Relaxed crystal structures

LiSc(CO3)2 (R-3), relaxed in r2SCAN:
{"group": "R-3", "cell": {"a": 4.72, "c": 15.275}, "sites": [["Li", "3a", 0, 0, 0], ["Sc", "3b", 0, 0, 0.5], ["C", "6c", 0, 0, 0.2484], ["O", "18f", 0.2679, -0.0082, 0.2481]]}

NaSc(CO3)2 (R-3), no spin, relaxed in r2SCAN:
{"group": "R-3", "cell": {"a": 4.873, "c": 16.087}, "sites": [["Na", "3a", 0, 0, 0], ["Sc", "3b", 0, 0, 0.5], ["C", "6c", 0, 0, 0.2421], ["O", "18f", 0.244, -0.0353, 0.2426]]}

Sc4B3C4 (Cmmm), relaxed in r2SCAN:
{"group": "Cmmm", "cell": {"a": 3.254, "b": 22.942, "c": 3.323}, "sites": [["Sc", "4i", 0, 0.1727, 0], ["Sc", "4j", 0, 0.4271, 0.5], ["B", "2a", 0, 0, 0], ["B", "4j", 0, 0.27, 0.5], ["C", "4i", 0, 0.0636, 0], ["C", "4j", 0, 0.335, 0.5]]}

Y4B3C4 (P-1), no spin, relaxed in r2SCAN:
{"group": "P-1", "cell": {"a": 3.565, "b": 3.605, "c": 11.978, "alpha": 93.23, "beta": 95.81, "gamma": 90.13}, "sites": [["Y", "2i", 0.586, 0.4353, 0.1383], ["Y", "2i", 0.1596, -0.027, 0.3489], ["B", "1a", 0, 0, 0], ["B", "2i", 0.6631, 0.492, 0.4534], ["C", "2i", 0.0864, 0.9288, 0.1189], ["C", "2i", 0.6512, 0.4691, 0.33]]}

RbSc(CO3)2 (R-3m), no spin, relaxed in r2SCAN:
{"group": "R-3m", "cell": {"a": 5.142, "c": 17.526}, "sites": [["Rb", "3a", 0, 0, 0], ["Sc", "3b", 0, 0, 0.5], ["C", "6c", 0, 0, 0.2349], ["O", "18h", 0.1438, 0.8562, 0.2364]]}
